Relaxed structures from a DFT study of these cases:
- the reaction Y(HCOO)2* + HCOOH(g) → Y(HCOO)3* + H* (on O) at a top Y atom (originally bonded to 5 O) on bare bixbyite Y2O3(111)
- the reaction Y(HCOO)3* + 3 H* (on O) → Y vacancy holding 3 H + Y(HCOO)3(g) at a top Y atom (originally bonded to 5 O) on bare bixbyite Y2O3(111)
- the reaction Y* + 3 HCOOH(g) → Y vacancy holding 3 H + Y(HCOO)3(g) at a top Y atom (originally bonded to 5 O) on bare bixbyite Y2O3(111)
- the etch reaction 1/2 Y2O3(s) + 3 HCOOH(g) → Y(HCOO)3(g) + 1.5 H2O(g) of bulk Y2O3 (Ia-3)
- a top Y atom (originally bonded to 5 O) carrying 2 HCOO (the surface has 2 H on its O atoms) on bare bixbyite Y2O3(111)
- a top Y atom (originally bonded to 5 O) carrying 3 HCOO (the surface has 3 H on its O atoms) on bare bixbyite Y2O3(111)

They can include metastable forms and reference structures, such as a clean host or a free molecule. Learned potentials proposed many of the starting structures, and made any amorphous part.

A slab (3 C, 6 H, 78 O and 48 Y atoms), relaxed in r2SCAN+rVV10 with the first 40 atoms held:
135
Lattice="14.9658 0 0 -7.4829 12.9608 0 0 0 27.5" pbc="T T F"
O -0.028 6.558 6
O -1.793 9.699 6
O 1.81 9.658 6
O 3.585 6.307 6.317
O -3.818 6.697 6.316
O 0.222 12.912 6.317
O 9.199 3.11 6.449
O 7.665 6.412 6.45
O 10.955 0.029 6.457
O 5.573 3.434 6.451
O 2.027 3.454 6.459
O 9.457 9.473 6.458
Y -0.003 8.639 6.75
Y 7.278 2.026 6.811
Y 9.565 5.29 6.811
Y 5.596 5.64 6.811
Y -1.866 5.791 6.893
Y 3.394 8.45 6.894
Y -1.538 11.675 6.894
Y 11.103 2.109 7.04
Y 3.754 2.286 7.041
Y 1.62 5.534 7.039
Y 7.582 8.562 7.041
Y -3.504 8.785 7.039
Y 1.873 11.597 7.039
Y 0.318 2.337 7.259
Y -5.621 11.512 7.259
Y 5.294 12.068 7.259
O 1.976 0.774 7.368
O 13.301 1.325 7.368
O 7.161 10.857 7.368
O 5.379 0.816 7.641
O 11.563 4.25 7.64
O 5.496 7.889 7.642
O -0.355 4.382 7.806
O 3.86 10.463 7.805
O -3.515 11.071 7.805
O -1.696 7.598 8.076
O 1.743 7.694 8.076
O -0.058 10.624 8.076
O 7.517 2.301 8.957
O 5.674 5.275 8.99
O 9.208 5.409 8.974
O 11.014 1.894 9.188
O 3.626 2.482 9.223
O 7.818 8.574 9.217
O 2.036 12.138 9.34
O 0.273 2.095 9.446
O 2.004 5.123 9.364
O -4.048 8.66 9.358
O -5.806 11.648 9.439
O 5.511 12.151 9.45
Y 2.133 0.874 9.829
Y 5.576 1.342 9.844
Y 11.019 4.185 9.806
Y 5.856 7.442 9.822
Y 7.177 10.655 9.836
Y 13.109 1.393 9.866
Y 0.005 4.314 10.002
Y -3.751 10.791 10.016
Y 3.737 10.8 10.016
Y 9.08 1.215 10.072
Y 7.471 4.324 10.061
Y 1.815 7.241 10.194
Y 9.39 7.288 10.239
Y -2.142 7.761 10.195
Y 0.303 10.945 10.209
Y 3.954 4.472 10.254
O -0.298 6.51 10.596
O 1.977 9.46 10.609
O -1.691 9.959 10.593
O -2.005 3.493 10.685
O 5.434 9.463 10.689
O -3.443 12.935 10.68
O 11.354 6.171 10.816
O 3.933 6.751 10.798
O 7.22 0.101 10.865
O 9.303 3.352 10.978
O 5.746 3.225 11.084
O 7.44 6.366 11.057
O 1.662 1.021 11.955
O 13.07 0.974 12.049
O 7.543 10.953 11.969
H 9.689 2.015 12.111
O 0.32 4.222 12.233
H 9.383 4.361 12.171
O -3.968 10.515 12.247
O 3.586 11.186 12.236
O 9.652 1.043 12.283
O 3.344 4.388 12.423
O 9.571 7.79 12.42
O 0.303 10.752 12.607
O 1.616 7.352 12.663
O -1.957 7.863 12.667
Y -0.321 6.295 12.769
Y 2.158 9.559 12.804
Y -1.853 10.102 12.77
Y -1.575 3.113 12.936
O 9.429 4.889 13.037
Y 3.813 6.548 12.967
Y 5.613 9.956 12.986
Y -3.973 12.808 12.985
Y 7.475 0.062 13.082
Y -3.706 6.421 13.055
Y 1.864 2.827 13.151
Y 9.026 9.894 13.169
Y 11.525 0.061 13.306
Y 5.378 3.369 13.316
O 5.728 5.633 13.309
Y 7.679 6.585 13.264
Y 7.481 12.936 13.277
O -1.924 12.171 13.536
O 7.315 2.216 13.65
O -2.029 5.145 13.576
O 3.98 8.631 13.576
O 3.796 1.917 13.68
O 7.24 8.654 13.709
O -0.006 2.063 14.028
O -5.701 11.895 14.03
O 5.686 11.886 14.062
O 11.352 2.317 14.166
Y 9.069 3.159 14.442
O 1.88 12.525 14.716
H 11.649 2.592 15.044
O 7.64 4.876 15.237
O 10.404 6.589 15.219
O 5.618 3.994 15.642
C 9.337 0.167 15.844
O 10.318 4.463 15.938
C 6.554 4.751 15.912
O 9.173 1.387 16.004
C 10.455 5.694 16.11
H 1.997 12.504 16.742
H 6.475 5.394 16.807
H 10.64 6.04 17.142

A slab (3 C, 6 H, 78 O and 48 Y atoms), relaxed in r2SCAN+rVV10 with the first 40 atoms held:
135
Lattice="14.9658 0 0 -7.4829 12.9608 0 0 0 27.5" pbc="T T F"
O -0.028 6.558 6
O -1.793 9.699 6
O 1.81 9.658 6
O 3.585 6.307 6.317
O -3.818 6.697 6.316
O 0.222 12.912 6.317
O 9.199 3.11 6.449
O 7.665 6.412 6.45
O 10.955 0.029 6.457
O 5.573 3.434 6.451
O 2.027 3.454 6.459
O 9.457 9.473 6.458
Y -0.003 8.639 6.75
Y 7.278 2.026 6.811
Y 9.565 5.29 6.811
Y 5.596 5.64 6.811
Y -1.866 5.791 6.893
Y 3.394 8.45 6.894
Y -1.538 11.675 6.894
Y 11.103 2.109 7.04
Y 3.754 2.286 7.041
Y 1.62 5.534 7.039
Y 7.582 8.562 7.041
Y -3.504 8.785 7.039
Y 1.873 11.597 7.039
Y 0.318 2.337 7.259
Y -5.621 11.512 7.259
Y 5.294 12.068 7.259
O 1.976 0.774 7.368
O 13.301 1.325 7.368
O 7.161 10.857 7.368
O 5.379 0.816 7.641
O 11.563 4.25 7.64
O 5.496 7.889 7.642
O -0.355 4.382 7.806
O 3.86 10.463 7.805
O -3.515 11.071 7.805
O -1.696 7.598 8.076
O 1.743 7.694 8.076
O -0.058 10.624 8.076
O 7.521 2.298 8.961
O 5.675 5.274 8.985
O 9.203 5.417 8.979
O 11.009 1.894 9.192
O 3.631 2.479 9.222
O 7.82 8.573 9.221
O 2.032 12.138 9.342
O 0.278 2.096 9.447
O 2.007 5.128 9.36
O -4.06 8.652 9.368
O -5.802 11.652 9.436
O 5.51 12.157 9.445
Y 2.138 0.875 9.832
Y 5.582 1.334 9.838
Y 11.011 4.184 9.815
Y 5.859 7.447 9.819
Y 7.177 10.663 9.828
Y 13.11 1.397 9.86
Y 0.007 4.316 10.001
Y -3.75 10.788 10.015
Y 3.734 10.802 10.01
Y 9.08 1.215 10.086
Y 7.482 4.332 10.06
Y 3.952 4.474 10.238
Y 1.824 7.24 10.199
Y -2.156 7.745 10.199
Y 0.3 10.925 10.206
Y 9.377 7.286 10.27
O -0.293 6.515 10.597
O 1.988 9.454 10.613
O -1.7 9.94 10.587
O -2.001 3.498 10.68
O 5.437 9.473 10.675
O -3.435 12.936 10.682
O 11.331 6.161 10.836
O 3.948 6.745 10.81
O 7.22 0.082 10.858
O 9.298 3.363 10.995
O 5.747 3.228 11.08
O 7.407 6.362 11.076
O 1.693 1.04 11.963
O 13.084 0.981 12.041
O 7.549 10.998 11.952
H 9.663 2.029 12.125
O 0.336 4.226 12.229
O -3.972 10.525 12.24
O 3.59 11.196 12.223
O 9.65 1.056 12.305
H 9.305 4.394 12.278
O 3.367 4.386 12.401
O 9.566 7.782 12.467
O 0.285 10.709 12.584
O 1.632 7.342 12.679
O -1.973 7.844 12.668
Y -0.318 6.296 12.77
Y 2.168 9.564 12.813
Y -1.866 10.078 12.766
Y -1.56 3.111 12.933
Y 3.827 6.538 12.978
Y 5.605 9.993 12.959
Y -3.957 12.819 12.993
Y 7.48 0.012 13.069
Y 11.253 6.397 13.091
Y 1.886 2.841 13.152
O 9.336 4.879 13.158
Y 9.024 9.921 13.16
Y 11.534 0.073 13.294
Y 5.431 3.354 13.262
Y 7.638 6.657 13.321
Y -7.474 12.952 13.277
O 5.716 5.558 13.48
O 3.999 8.629 13.549
O -1.923 12.146 13.544
O 7.3 2.152 13.574
O -2.017 5.131 13.559
O 3.828 1.942 13.72
O 7.223 8.728 13.657
O 0.015 2.078 14.029
O -5.688 11.915 14.029
O 5.693 11.912 14.059
O 11.369 2.303 14.185
Y 9.03 3.055 14.498
O 1.909 12.296 14.634
H 11.673 2.579 15.06
O 10.7 6.525 15.318
O 7.292 4.027 15.624
O 7.694 6.224 15.641
C 1.886 12.904 15.758
O 9.172 1.161 15.906
O 10.184 4.438 15.967
C 7.232 5.184 16.139
C 10.497 5.635 16.182
H 2.06 12.294 16.659
H 6.72 5.26 17.114
H 10.609 5.937 17.238

A slab (3 C, 6 H, 78 O and 48 Y atoms), relaxed in r2SCAN+rVV10 with the first 40 atoms held:
135
Lattice="14.9658 0 0 -7.4829 12.9608 0 0 0 27.5" pbc="T T F"
O -0.028 6.558 6
O -1.793 9.699 6
O 1.81 9.658 6
O 3.585 6.307 6.317
O -3.818 6.697 6.316
O 0.222 12.912 6.317
O 9.199 3.11 6.449
O 7.665 6.412 6.45
O 10.955 0.029 6.457
O 5.573 3.434 6.451
O 2.027 3.454 6.459
O 9.457 9.473 6.458
Y -0.003 8.639 6.75
Y 7.278 2.026 6.811
Y 9.565 5.29 6.811
Y 5.596 5.64 6.811
Y -1.866 5.791 6.893
Y 3.394 8.45 6.894
Y -1.538 11.675 6.894
Y 11.103 2.109 7.04
Y 3.754 2.286 7.041
Y 1.62 5.534 7.039
Y 7.582 8.562 7.041
Y -3.504 8.785 7.039
Y 1.873 11.597 7.039
Y 0.318 2.337 7.259
Y -5.621 11.512 7.259
Y 5.294 12.068 7.259
O 1.976 0.774 7.368
O 13.301 1.325 7.368
O 7.161 10.857 7.368
O 5.379 0.816 7.641
O 11.563 4.25 7.64
O 5.496 7.889 7.642
O -0.355 4.382 7.806
O 3.86 10.463 7.805
O -3.515 11.071 7.805
O -1.696 7.598 8.076
O 1.743 7.694 8.076
O -0.058 10.624 8.076
O 7.512 2.299 8.953
O 5.673 5.276 8.982
O 9.203 5.428 8.976
O 11.02 1.894 9.187
O 3.627 2.476 9.219
O 7.819 8.568 9.223
O 2.034 12.141 9.343
O 0.277 2.097 9.448
O 2.005 5.13 9.357
O -4.057 8.656 9.373
O -5.805 11.649 9.438
O 5.513 12.151 9.449
Y 2.134 0.872 9.829
Y 5.582 1.326 9.83
Y 11.016 4.186 9.813
Y 5.857 7.445 9.817
Y 7.177 10.656 9.833
Y 13.11 1.394 9.865
Y 0.003 4.317 10.002
Y 7.49 4.326 10.046
Y -3.751 10.788 10.019
Y 3.735 10.805 10.015
Y 9.087 1.23 10.083
Y 3.946 4.475 10.22
Y 1.823 7.245 10.198
Y -2.145 7.758 10.202
Y 0.304 10.953 10.216
Y 9.384 7.285 10.267
O -0.288 6.517 10.596
O 1.979 9.46 10.619
O -1.693 9.96 10.593
O -2.002 3.495 10.686
O 5.436 9.465 10.679
O -3.442 12.935 10.683
O 11.346 6.171 10.823
O 3.95 6.742 10.812
O 7.216 0.112 10.879
O 9.295 3.358 10.953
O 5.747 3.22 11.063
O 7.402 6.351 11.086
O 1.679 1.022 11.961
O 13.079 0.969 12.047
O 7.549 10.957 11.965
H 9.656 1.95 12.241
O 0.333 4.223 12.227
O 3.602 11.176 12.236
O 9.643 0.972 12.268
H 9.382 4.324 12.257
O -3.968 10.517 12.252
O 3.364 4.374 12.383
O 9.562 7.765 12.466
O 0.303 10.754 12.602
O 1.639 7.339 12.678
O -1.953 7.861 12.659
Y -0.313 6.297 12.769
Y 2.167 9.566 12.816
Y -1.847 10.104 12.771
Y -1.576 3.108 12.938
Y 3.823 6.529 12.977
Y 5.611 9.967 12.972
Y -3.969 12.808 12.991
Y 7.493 0.075 13.103
Y 1.867 2.83 13.142
O 9.423 4.85 13.113
Y 11.266 6.399 13.078
Y 5.396 3.339 13.213
Y 9.026 9.895 13.175
Y 11.528 0.062 13.308
Y 7.651 6.597 13.302
Y 7.485 12.937 13.278
O 5.704 5.523 13.512
O -1.916 12.182 13.533
O -2.005 5.139 13.562
O 3.997 8.613 13.558
O 3.81 1.932 13.708
O 7.341 2.273 13.697
O 7.227 8.668 13.697
O 0.005 2.065 14.024
O -5.696 11.896 14.032
O 5.693 11.89 14.064
O 11.345 2.311 14.158
Y 9.033 3.228 14.692
O 1.896 12.364 14.669
H 11.653 2.565 15.039
O 7.947 5.442 15.334
O 10.777 6.589 15.324
C 9.432 0.018 15.792
O 9.285 1.237 15.949
O 10.547 4.46 15.995
C 10.849 5.662 16.174
C 7.406 4.858 16.324
O 7.574 3.644 16.542
H 2.154 12.361 16.683
H 6.782 5.456 17.006
H 11.214 5.94 17.179

A slab (3 C, 6 H, 78 O and 48 Y atoms), relaxed in r2SCAN+rVV10 with the first 40 atoms held:
135
Lattice="14.9658 0 0 -7.4829 12.9608 0 0 0 27.5" pbc="T T F"
O -0.028 6.558 6
O -1.793 9.699 6
O 1.81 9.658 6
O 3.585 6.307 6.317
O -3.818 6.697 6.316
O 0.222 12.912 6.317
O 9.199 3.11 6.449
O 7.665 6.412 6.45
O 10.955 0.029 6.457
O 5.573 3.434 6.451
O 2.027 3.454 6.459
O 9.457 9.473 6.458
Y -0.003 8.639 6.75
Y 7.278 2.026 6.811
Y 9.565 5.29 6.811
Y 5.596 5.64 6.811
Y -1.866 5.791 6.893
Y 3.394 8.45 6.894
Y -1.538 11.675 6.894
Y 11.103 2.109 7.04
Y 3.754 2.286 7.041
Y 1.62 5.534 7.039
Y 7.582 8.562 7.041
Y -3.504 8.785 7.039
Y 1.873 11.597 7.039
Y 0.318 2.337 7.259
Y -5.621 11.512 7.259
Y 5.294 12.068 7.259
O 1.976 0.774 7.368
O 13.301 1.325 7.368
O 7.161 10.857 7.368
O 5.379 0.816 7.641
O 11.563 4.25 7.64
O 5.496 7.889 7.642
O -0.355 4.382 7.806
O 3.86 10.463 7.805
O -3.515 11.071 7.805
O -1.696 7.598 8.076
O 1.743 7.694 8.076
O -0.058 10.624 8.076
O 7.5 2.312 8.954
O 5.668 5.276 8.986
O 9.202 5.43 8.975
O 11.02 1.895 9.184
O 3.625 2.478 9.222
O 7.819 8.573 9.219
O 2.037 12.138 9.336
O 0.273 2.094 9.449
O 2.005 5.124 9.364
O -4.052 8.658 9.369
O -5.802 11.648 9.439
O 5.514 12.153 9.45
Y 2.134 0.874 9.831
Y 5.581 1.335 9.838
Y 11.011 4.184 9.813
Y 5.851 7.448 9.812
Y 7.178 10.659 9.832
Y 13.106 1.393 9.871
Y 0.002 4.312 10.003
Y -3.744 10.792 10.017
Y 3.737 10.813 10.02
Y 9.085 1.235 10.07
Y 7.482 4.325 10.062
Y 3.953 4.467 10.24
Y 1.824 7.235 10.195
Y -2.145 7.755 10.2
Y 0.309 10.943 10.205
Y 9.386 7.289 10.25
O -0.291 6.513 10.598
O 1.99 9.452 10.611
O -1.688 9.952 10.595
O -2.004 3.493 10.69
O 5.437 9.469 10.682
O -3.443 12.937 10.684
O 7.211 0.088 10.847
O 11.344 6.17 10.826
O 3.949 6.739 10.814
O 9.296 3.361 10.95
O 5.737 3.228 11.085
O 7.405 6.373 11.071
O 1.682 1.031 11.964
O 7.549 10.972 11.963
O 13.077 0.97 12.059
O 9.673 0.866 12.2
O 0.328 4.218 12.232
H 9.352 4.325 12.243
O -3.962 10.52 12.249
H 9.664 1.834 12.308
O 3.606 11.167 12.255
O 3.372 4.375 12.416
O 9.566 7.78 12.453
O 0.317 10.731 12.61
O 1.639 7.326 12.675
O -1.96 7.853 12.667
Y -0.316 6.29 12.77
Y 2.176 9.541 12.801
Y -1.846 10.096 12.771
Y -1.586 3.106 12.94
Y 3.827 6.527 12.976
Y 5.61 9.977 12.976
Y -3.958 12.813 12.988
Y 7.507 0.044 13.067
O 9.366 4.871 13.095
Y 11.262 6.398 13.072
Y 1.87 2.831 13.153
Y 9.032 9.916 13.168
Y 11.527 0.062 13.329
Y 5.412 3.332 13.277
Y 7.666 6.647 13.265
Y 7.485 12.944 13.279
O 7.396 2.222 13.504
O 5.73 5.557 13.492
O -1.909 12.171 13.528
O -2.017 5.136 13.568
O 4.005 8.608 13.569
O 3.815 1.927 13.717
O 7.238 8.699 13.704
O -0.001 2.07 14.03
O -5.689 11.907 14.031
O 11.249 2.323 14.114
O 5.7 11.892 14.074
Y 8.871 3.295 14.647
O 1.881 12.568 14.748
H 11.516 2.646 14.986
O 10.691 6.543 15.307
O 7.869 5.503 15.381
O 6.595 3.732 15.675
C 6.795 4.965 15.792
C 9.351 0.218 15.869
O 9.094 1.422 16.034
O 10.396 4.435 16.016
C 10.681 5.645 16.187
H 6.052 5.598 16.297
H 2.116 12.581 16.762
H 10.949 5.954 17.212

A slab (3 C, 6 H, 78 O and 48 Y atoms), relaxed in r2SCAN+rVV10 with the first 40 atoms held:
135
Lattice="14.9658 0 0 -7.4829 12.9608 0 0 0 27.5" pbc="T T F"
O -0.028 6.558 6
O -1.793 9.699 6
O 1.81 9.658 6
O 3.585 6.307 6.317
O -3.818 6.697 6.316
O 0.222 12.912 6.317
O 9.199 3.11 6.449
O 7.665 6.412 6.45
O 10.955 0.029 6.457
O 5.573 3.434 6.451
O 2.027 3.454 6.459
O 9.457 9.473 6.458
Y -0.003 8.639 6.75
Y 7.278 2.026 6.811
Y 9.565 5.29 6.811
Y 5.596 5.64 6.811
Y -1.866 5.791 6.893
Y 3.394 8.45 6.894
Y -1.538 11.675 6.894
Y 11.103 2.109 7.04
Y 3.754 2.286 7.041
Y 1.62 5.534 7.039
Y 7.582 8.562 7.041
Y -3.504 8.785 7.039
Y 1.873 11.597 7.039
Y 0.318 2.337 7.259
Y -5.621 11.512 7.259
Y 5.294 12.068 7.259
O 1.976 0.774 7.368
O 13.301 1.325 7.368
O 7.161 10.857 7.368
O 5.379 0.816 7.641
O 11.563 4.25 7.64
O 5.496 7.889 7.642
O -0.355 4.382 7.806
O 3.86 10.463 7.805
O -3.515 11.071 7.805
O -1.696 7.598 8.076
O 1.743 7.694 8.076
O -0.058 10.624 8.076
O 7.583 2.272 8.998
O 5.677 5.274 8.961
O 9.215 5.396 8.989
O 10.983 1.94 9.241
O 3.618 2.478 9.204
O 7.827 8.553 9.207
O 1.995 5.137 9.343
O -4.059 8.625 9.353
O -5.808 11.664 9.422
O 2.042 12.14 9.381
O 0.256 2.105 9.454
O 5.523 12.156 9.453
Y 2.137 0.876 9.818
Y 5.845 7.452 9.785
Y 5.618 1.299 9.852
Y 13.082 1.381 9.884
Y 11.001 4.2 9.85
Y 7.199 10.656 9.854
Y 0.014 4.32 9.981
Y 7.459 4.303 10.007
Y -3.749 10.794 9.999
Y 3.726 10.771 10.005
Y 3.934 4.473 10.184
Y 1.855 7.286 10.193
Y 9.382 7.278 10.223
Y -2.125 7.761 10.183
Y 9.108 1.152 10.273
Y 0.256 10.906 10.254
O -0.237 6.519 10.578
O 5.474 9.44 10.649
O 1.982 9.462 10.647
O -1.758 9.923 10.593
O -2.01 3.524 10.704
O -3.449 12.956 10.672
O 3.959 6.734 10.808
O 7.212 0.042 10.892
O 11.341 6.193 10.946
O 5.703 3.259 11
O 7.364 6.342 11.06
O 9.259 3.478 11.166
O 1.651 1.043 11.945
O 7.596 10.918 11.983
O 13.027 0.999 12.086
O -4.058 10.569 12.152
O 3.724 11.093 12.168
O 0.266 4.238 12.259
O 3.327 4.366 12.353
O 9.459 7.714 12.397
O 9.589 0.888 12.458
O -1.836 7.802 12.549
O 0.166 10.594 12.563
Y -0.213 6.337 12.726
O 1.664 7.325 12.721
Y -1.55 3.04 12.892
Y 2.194 9.663 12.921
Y 5.66 9.945 12.939
Y -2.005 10.052 12.856
Y 3.81 6.53 12.976
Y -3.975 12.815 12.976
Y 1.846 2.818 13.141
Y -3.68 6.851 13.146
Y 5.314 3.32 13.16
Y 7.533 6.687 13.192
O 7.146 2.151 13.286
Y 9.113 2.825 13.271
Y 9.149 9.891 13.304
Y 0.049 12.798 13.253
Y 7.471 12.89 13.26
Y 3.939 12.828 13.401
O 4.043 8.576 13.529
O 5.718 5.498 13.582
O -1.987 12.106 13.573
O 3.75 1.94 13.739
O -2.024 5.213 13.807
O 7.267 8.664 13.778
O -0.029 2.064 14.024
O 5.743 11.818 14.033
O 9.245 5.201 14.086
O -5.687 11.934 14.051
O 11.434 2.656 14.215
O -3.749 8.89 14.323
O 2.138 11.551 14.307
H -2.277 5.087 14.728
H 1.972 11.714 15.24
C 9.762 5.385 15.266
H -3.667 8.838 15.279
C 11.5 2.119 15.403
O 10.765 6.081 15.439
O 8.027 0.515 15.488
O 11.379 0.918 15.609
O 8.872 2.585 15.624
C 8.32 1.556 16.109
H 9.27 4.875 16.104
H 11.686 2.809 16.24
H 8.086 1.585 17.188

A slab (3 C, 6 H, 78 O and 48 Y atoms), relaxed in r2SCAN+rVV10 with the first 40 atoms held:
135
Lattice="14.9658 0 0 -7.4829 12.9608 0 0 0 27.5" pbc="T T F"
O -0.028 6.558 6
O -1.793 9.699 6
O 1.81 9.658 6
O 3.585 6.307 6.317
O -3.818 6.697 6.316
O 0.222 12.912 6.317
O 9.199 3.11 6.449
O 7.665 6.412 6.45
O 10.955 0.029 6.457
O 5.573 3.434 6.451
O 2.027 3.454 6.459
O 9.457 9.473 6.458
Y -0.003 8.639 6.75
Y 7.278 2.026 6.811
Y 9.565 5.29 6.811
Y 5.596 5.64 6.811
Y -1.866 5.791 6.893
Y 3.394 8.45 6.894
Y -1.538 11.675 6.894
Y 11.103 2.109 7.04
Y 3.754 2.286 7.041
Y 1.62 5.534 7.039
Y 7.582 8.562 7.041
Y -3.504 8.785 7.039
Y 1.873 11.597 7.039
Y 0.318 2.337 7.259
Y -5.621 11.512 7.259
Y 5.294 12.068 7.259
O 1.976 0.774 7.368
O 13.301 1.325 7.368
O 7.161 10.857 7.368
O 5.379 0.816 7.641
O 11.563 4.25 7.64
O 5.496 7.889 7.642
O -0.355 4.382 7.806
O 3.86 10.463 7.805
O -3.515 11.071 7.805
O -1.696 7.598 8.076
O 1.743 7.694 8.076
O -0.058 10.624 8.076
O 7.595 2.261 9.003
O 5.69 5.258 8.964
O 9.213 5.392 8.993
O 10.959 1.942 9.239
O 3.666 2.468 9.22
O 7.811 8.555 9.222
O 2.012 5.129 9.32
O 0.259 2.081 9.444
O -4.059 8.633 9.366
O -5.81 11.68 9.436
O 2.028 12.157 9.379
O 5.522 12.151 9.446
Y 5.607 1.291 9.848
Y 11.035 4.225 9.827
Y 5.803 7.456 9.813
Y 2.13 0.897 9.881
Y 13.09 1.39 9.864
Y 7.204 10.657 9.871
Y 0.016 4.319 9.98
Y 7.465 4.334 9.979
Y -3.753 10.788 10.001
Y 3.735 10.775 9.983
Y 9.1 1.156 10.247
Y 3.924 4.495 10.154
Y 1.825 7.278 10.217
Y -2.09 7.728 10.212
Y 0.247 10.877 10.22
Y 9.391 7.289 10.26
O -2.016 3.505 10.649
O -0.247 6.462 10.606
O 1.983 9.498 10.592
O -1.759 9.922 10.603
O 4.049 0.002 10.694
O 5.46 9.451 10.678
O 3.925 6.71 10.845
O 7.227 0.035 10.945
O 11.337 6.202 10.897
O 5.848 3.195 11.107
O 7.335 6.331 11.056
O 9.266 3.494 11.215
O 1.686 1.077 12.019
O 7.574 10.926 12.009
O 12.97 0.994 12.052
O 3.7 11.136 12.149
O 0.301 4.141 12.169
O -4.072 10.587 12.158
O 3.379 4.292 12.25
O 9.445 7.659 12.44
O 9.454 0.963 12.52
O 1.61 7.463 12.54
O -1.774 7.799 12.571
O 0.168 10.54 12.565
Y -0.174 6.203 12.85
Y -1.54 3.112 12.882
Y 2.197 9.617 12.855
Y -2.059 10.007 12.865
Y 5.641 9.954 12.967
Y -3.991 12.856 12.998
Y 5.182 3.455 13.146
Y 3.57 6.469 13.105
Y 9.287 2.931 13.235
Y -3.561 6.743 13.162
Y 7.456 6.724 13.181
Y 0.106 12.583 13.183
Y 1.818 2.967 13.322
Y 9.161 9.868 13.317
Y 3.976 12.866 13.302
Y 7.499 12.929 13.272
O -2.105 5.137 13.533
O 4.01 8.56 13.533
O 5.612 5.551 13.628
O -1.952 12.118 13.553
O 3.788 1.982 13.824
O 7.245 8.702 13.803
O -0.052 2.061 14.054
O 7.191 2.433 14.102
O 9.043 5.154 14.132
O -5.687 11.93 14.068
O 5.686 11.873 14.065
O 11.446 2.36 14.177
O 1.785 5.252 14.343
O -3.713 8.904 14.311
O 2.093 11.657 14.318
C 7.11 1.798 15.244
H 1.681 5.342 15.295
C 9.488 5.566 15.29
H -3.642 8.824 15.266
H 1.976 11.626 15.272
O 7.561 0.676 15.414
C 11.105 2.64 15.398
O 10.509 6.228 15.415
O 9.933 2.878 15.695
H 6.602 2.335 16.059
H 11.909 2.65 16.148
H 8.879 5.302 16.167

A molecule (3 C, 3 H, 6 O and 1 Y atoms), relaxed in r2SCAN+rVV10:
13
pbc="F F F"
Y 0 -0.001 0.001
O 1.931 -1.172 -0.402
C 2.553 -0.089 -0.606
O 1.977 1.035 -0.524
H 3.622 -0.126 -0.86
O -1.228 0.557 -1.855
C -1.801 -0.57 -1.823
O -1.528 -1.43 -0.936
H -2.555 -0.81 -2.587
O -0.858 1.51 1.498
C -0.752 0.66 2.429
O -0.294 -0.501 2.221
H -1.067 0.937 3.445
